Relaxed structures: F-43m ErAuSn(110) on P3221 SiO2(10-11)

2 cells of ErAuSn(110) on 2 of SiO2(10-11), with [1-10] along [1-210]; the film is strained by +4.2% and +3.4% in the plane and −3.2% along its normal. The learned potential PET-MAD placed the film on the substrate, for up to three pairs of terminations. DFT then relaxed up to 6 Å on each side of the interface, with the rest of the substrate held and the rest of the film rigid, and the same atoms of each slab alone.

The interface (20 Au, 20 Er, 72 O, 36 Si and 20 Sn atoms), relaxed in r2SCAN+rVV10:
168
Lattice="4.874 0 0 0 13.6808 0 0 0 56" pbc="T T F"
O 3.217 0.142 7.474
O 0.78 6.982 7.474
O 3.18 5.485 7.621
O 0.743 12.325 7.621
Si 2.142 6.693 8.084
Si 4.579 13.533 8.084
O 1.702 3.316 8.206
O 4.139 10.157 8.206
Si 2.88 4.304 8.664
Si 0.443 11.144 8.664
O 0.51 1.047 8.818
O 2.947 7.887 8.818
Si 0.67 2.579 9.211
O 4.133 3.442 9.228
Si 3.107 9.419 9.211
O 1.696 10.282 9.228
O 1.983 5.482 9.663
O 4.42 12.323 9.663
O 1.455 2.608 10.661
O 3.892 9.449 10.661
O 3.413 0.697 11.032
O 0.976 7.538 11.032
Si 1.172 5.924 11.053
Si 3.609 12.764 11.053
O 4.59 5.261 11.254
O 2.153 12.101 11.254
Si 2.519 1.904 11.671
Si 0.082 8.745 11.671
O 3.544 3.045 12.25
O 2.13 5.372 12.229
O 1.107 9.886 12.25
O 4.567 12.213 12.229
Si 3.569 4.657 12.376
Si 1.132 11.497 12.376
O 1.675 1.264 12.886
O 4.112 8.105 12.886
O 4.112 5.041 13.845
O 1.675 11.881 13.845
Si 1.132 1.648 14.355
Si 3.569 8.488 14.355
O 4.529 1.033 14.55
O 1.107 3.26 14.481
O 2.092 7.874 14.55
O 3.544 10.1 14.481
Si 0.173 4.455 15.026
Si 2.61 11.295 15.026
O 2.092 1.036 15.503
O 4.529 7.876 15.503
O 1.107 5.65 15.571
O 3.544 12.49 15.571
Si 3.569 0.421 15.698
Si 1.132 7.262 15.698
O 4.112 3.869 16.208
O 1.675 10.709 16.208
O 4.112 0.805 17.166
O 1.675 7.645 17.166
Si 3.569 4.253 17.676
Si 1.132 11.093 17.676
O 3.544 5.864 17.803
O 1.107 12.705 17.803
O 2.092 3.638 17.871
O 4.529 10.478 17.871
Si 0.173 0.219 18.348
Si 2.61 7.059 18.348
O 4.529 3.641 18.825
O 2.092 10.481 18.825
O 1.107 1.414 18.893
O 3.544 8.255 18.893
Si 1.132 3.026 19.019
Si 3.569 9.866 19.019
O 1.675 6.474 19.529
O 4.112 13.314 19.529
O 1.675 3.41 20.488
O 4.112 10.25 20.488
Si 3.646 0.068 21.021
Si 1.277 6.987 21.022
O 3.605 1.681 21.055
O 1.314 8.61 21.114
O 4.63 6.653 21.38
O 2.215 13.128 21.391
Si 2.877 3.038 21.485
O 3.925 4.247 21.489
Si 0.233 9.703 21.644
O 2.208 6.249 22.12
Si 3.712 5.658 22.232
O 1.093 10.931 22.218
O 4.658 13.253 22.16
Si 1.173 12.524 22.473
O 4.159 9.051 22.811
O 2.301 2.994 22.976
O 4.037 5.442 23.791
O 3.594 11.297 23.967
O 1.545 12.791 24.033
Si 3.474 9.695 24.116
O 0.519 1.989 24.394
Si 1.762 3.001 24.465
O 1.983 9.183 24.477
O 3.757 0.12 24.946
Si 2.894 12.453 24.88
O 1.281 4.431 25.071
Si 0.065 5.538 25.13
O 0.727 7.005 25.076
O 3.017 2.564 25.457
O 4.373 9.336 25.45
Si 4.38 1.485 25.564
Si 0.979 8.521 25.634
O 4.025 5.236 26.447
O 2.763 11.854 26.387
Er 3.206 3.493 27.521
Er 3.414 10.125 27.544
Au 0.445 1.476 27.774
Au 1.167 8.358 27.973
Sn 3.524 6.855 28.131
Sn 2.92 13.656 28.098
Sn 0.801 3.108 30.013
Au 3.328 4.839 30.096
Sn 0.817 10.014 30.118
Au 3.165 11.678 30.073
Er 0.661 13.3 30.147
Er 0.931 6.427 30.191
Au 0.801 1.444 32.385
Er 3.239 3.085 32.385
Sn 3.237 6.592 32.384
Au 0.801 8.284 32.385
Er 3.239 9.926 32.385
Sn 3.237 13.432 32.384
Sn 0.8 3.172 34.65
Sn 0.8 10.012 34.65
Au 3.238 4.864 34.651
Er 0.802 6.506 34.651
Au 3.238 11.705 34.651
Er 0.802 13.346 34.651
Au 0.801 1.444 36.916
Er 3.239 3.085 36.916
Sn 3.237 6.592 36.915
Au 0.801 8.284 36.916
Er 3.239 9.926 36.916
Sn 3.237 13.432 36.915
Sn 0.8 3.172 39.181
Au 3.238 4.864 39.182
Er 0.802 6.506 39.182
Sn 0.8 10.012 39.181
Au 3.238 11.705 39.182
Er 0.802 13.346 39.182
Au 0.801 1.444 41.448
Er 3.239 3.085 41.447
Sn 3.237 6.592 41.446
Au 0.801 8.284 41.448
Er 3.239 9.926 41.447
Sn 3.237 13.432 41.446
Sn 0.8 3.172 43.712
Au 3.238 4.864 43.713
Er 0.802 6.506 43.713
Sn 0.8 10.012 43.712
Au 3.238 11.705 43.713
Er 0.802 13.346 43.713
Au 0.802 1.469 46.001
Er 3.24 3.099 46.04
Sn 3.234 6.613 46.036
Au 0.802 8.309 46.001
Er 3.24 9.94 46.04
Sn 3.234 13.453 46.036
Au 3.237 4.778 48.283
Er 0.798 6.516 48.257
Au 3.237 11.618 48.283
Er 0.798 13.356 48.257
Sn 0.796 3.194 48.431
Sn 0.796 10.034 48.431

The strained slab of F-43m ErAuSn(110) alone (20 Au, 20 Er and 20 Sn atoms), relaxed in r2SCAN+rVV10:
60
Lattice="4.874 0 0 0 13.6808 0 0 0 34.56" pbc="T T F"
Sn 3.244 6.61 6.949
Sn 3.244 13.448 6.947
Au 0.807 1.43 7.237
Er 3.244 3.09 7.162
Au 0.807 8.273 7.238
Er 3.244 9.934 7.16
Sn 0.807 3.233 9.343
Er 0.807 6.517 9.348
Sn 0.808 10.074 9.344
Er 0.807 13.357 9.349
Au 3.244 4.883 9.362
Au 3.244 11.724 9.363
Au 0.808 1.479 11.621
Er 3.245 3.12 11.621
Sn 3.244 6.627 11.62
Au 0.808 8.319 11.621
Er 3.245 9.961 11.621
Sn 3.244 13.467 11.62
Sn 0.807 3.206 13.886
Au 3.245 4.899 13.887
Er 0.808 6.54 13.887
Sn 0.807 10.047 13.886
Au 3.245 11.739 13.887
Er 0.808 13.381 13.887
Au 0.808 1.479 16.153
Er 3.245 3.12 16.153
Sn 3.244 6.627 16.151
Au 0.808 8.319 16.153
Er 3.245 9.961 16.153
Sn 3.244 13.467 16.151
Sn 0.807 3.206 18.417
Au 3.245 4.899 18.418
Er 0.808 6.54 18.418
Sn 0.807 10.047 18.417
Au 3.245 11.739 18.418
Er 0.808 13.381 18.418
Au 0.808 1.479 20.684
Er 3.245 3.12 20.684
Sn 3.244 6.627 20.683
Au 0.808 8.319 20.684
Er 3.245 9.961 20.684
Sn 3.244 13.467 20.683
Sn 0.807 3.206 22.948
Au 3.245 4.899 22.95
Er 0.808 6.54 22.95
Sn 0.807 10.047 22.948
Au 3.245 11.739 22.95
Er 0.808 13.381 22.95
Au 0.809 1.504 25.237
Au 0.809 8.344 25.237
Er 3.247 3.134 25.276
Sn 3.24 6.647 25.273
Er 3.247 9.975 25.276
Sn 3.24 13.488 25.273
Au 3.244 4.812 27.519
Er 0.805 6.551 27.493
Au 3.244 11.653 27.519
Er 0.805 13.391 27.493
Sn 0.803 3.228 27.668
Sn 0.803 10.069 27.668

The interface (20 Au, 20 Er, 72 O, 36 Si and 20 Sn atoms), relaxed in r2SCAN+rVV10:
168
Lattice="4.874 0 0 0 13.6808 0 0 0 56" pbc="T T F"
O 4.256 2.595 6.955
O 1.819 9.435 6.955
Si 3.633 3.105 8.249
Si 1.196 9.945 8.249
O 3.651 4.836 8.448
O 1.214 11.677 8.448
O 2.072 2.795 8.636
O 4.509 9.635 8.636
Si 3.029 5.871 9.411
Si 0.592 12.712 9.411
O 1.151 0.482 9.507
O 3.588 7.322 9.507
O 4.458 2.668 9.644
O 2.021 9.509 9.644
Si 1.095 2.146 9.698
Si 3.532 8.986 9.698
O 1.733 5.514 10.253
O 4.17 12.354 10.253
O 1.631 2.411 11.205
O 4.068 9.251 11.205
Si 1.123 5.906 11.727
Si 3.56 12.747 11.727
O 3.544 0.659 11.83
O 4.487 5.304 11.822
O 1.107 7.499 11.83
O 2.05 12.145 11.822
Si 2.595 1.862 12.356
Si 0.158 8.702 12.356
O 2.075 5.252 12.843
O 4.512 12.092 12.843
O 3.544 3.045 12.902
O 1.107 9.886 12.902
Si 3.569 4.657 13.028
Si 1.132 11.497 13.028
O 1.675 1.264 13.538
O 4.112 8.105 13.538
O 4.112 5.041 14.497
O 1.675 11.881 14.497
Si 1.132 1.648 15.007
Si 3.569 8.488 15.007
O 1.107 3.26 15.133
O 3.544 10.1 15.133
O 4.529 1.033 15.201
O 2.092 7.874 15.201
Si 0.173 4.455 15.678
Si 2.61 11.295 15.678
O 2.092 1.036 16.155
O 1.107 5.65 16.223
O 4.529 7.876 16.155
O 3.544 12.49 16.223
Si 3.569 0.421 16.35
Si 1.132 7.262 16.35
O 4.112 3.869 16.86
O 1.675 10.709 16.86
O 4.112 0.805 17.818
O 1.675 7.645 17.818
Si 3.569 4.253 18.328
Si 1.132 11.093 18.328
O 2.092 3.638 18.523
O 3.544 5.864 18.455
O 4.529 10.478 18.523
O 1.107 12.705 18.455
Si 0.173 0.219 19
Si 2.61 7.059 19
O 1.107 1.414 19.545
O 4.529 3.641 19.476
O 3.544 8.255 19.545
O 2.092 10.481 19.476
Si 1.132 3.026 19.671
Si 3.569 9.866 19.671
O 1.675 6.474 20.181
O 4.112 13.314 20.181
O 1.675 3.41 21.14
O 4.112 10.25 21.14
Si 3.687 0.147 21.663
O 3.776 1.768 21.657
Si 1.245 6.924 21.692
O 1.203 8.542 21.731
O 4.673 6.372 22.094
O 2.18 13.482 22.081
Si 2.767 2.9 22.227
Si 0.41 9.863 22.169
O 1.448 11.077 22.254
O 3.644 4.119 22.779
O 2.251 6.383 22.812
O 4.614 13.113 22.766
Si 1.228 12.517 22.946
Si 3.657 5.692 23.155
O 1.951 2.248 23.465
O 4.57 9.762 23.608
O 1.407 12.303 24.529
O 3.962 5.879 24.736
Si 1.274 2.831 24.794
O 1.142 4.418 24.755
O 2.402 9.04 24.755
O 4.755 2.035 24.948
Si 3.818 9.778 24.996
O 1.277 6.895 25.547
O 3.178 0.007 25.612
Si 0.39 5.537 25.723
O 3.437 11.152 25.803
Si 2.227 12.363 25.943
Si 3.639 1.48 25.964
O 2.337 2.522 26.025
Si 1.498 8.41 25.959
O 0.012 9.156 26.105
O 2.38 8.648 27.29
O 4.132 1.685 27.474
Er 3.584 10.341 28.059
Er 3.126 3.526 28.152
Au 0.536 5.286 28.151
Au 1.305 12.236 28.191
Sn 3.093 6.857 28.603
Sn 3.69 13.623 28.793
Sn 0.876 3.759 30.535
Sn 1.004 10.581 30.496
Er 0.824 7.231 30.619
Au 3.332 8.864 30.605
Er 1.09 0.427 30.696
Au 3.443 2.057 30.657
Sn 3.388 0.286 32.885
Er 3.389 3.792 32.886
Au 0.952 5.434 32.886
Sn 3.388 7.126 32.885
Er 3.389 10.633 32.886
Au 0.952 12.274 32.886
Er 0.953 0.372 35.152
Au 3.389 2.013 35.152
Sn 0.951 3.706 35.151
Er 0.953 7.212 35.152
Au 3.389 8.854 35.152
Sn 0.951 10.546 35.151
Sn 3.388 0.286 37.416
Er 3.389 3.792 37.417
Au 0.952 5.434 37.418
Sn 3.388 7.126 37.416
Er 3.389 10.633 37.417
Au 0.952 12.274 37.418
Er 0.953 0.372 39.683
Au 3.389 2.013 39.683
Sn 0.951 3.706 39.682
Er 0.953 7.212 39.683
Au 3.389 8.854 39.683
Sn 0.951 10.546 39.682
Sn 3.388 0.286 41.947
Er 3.389 3.792 41.949
Au 0.952 5.434 41.949
Sn 3.388 7.126 41.947
Er 3.389 10.633 41.949
Au 0.952 12.274 41.949
Er 0.953 0.372 44.214
Au 3.389 2.013 44.215
Sn 0.951 3.706 44.213
Er 0.953 7.212 44.214
Au 3.389 8.854 44.215
Sn 0.951 10.546 44.213
Sn 3.385 0.265 46.538
Er 3.391 3.778 46.541
Au 0.953 5.409 46.502
Sn 3.385 7.105 46.538
Er 3.391 10.619 46.541
Au 0.953 12.249 46.502
Er 0.949 0.362 48.758
Au 3.388 2.1 48.784
Er 0.949 7.202 48.758
Au 3.388 8.94 48.784
Sn 0.947 3.684 48.932
Sn 0.947 10.524 48.932
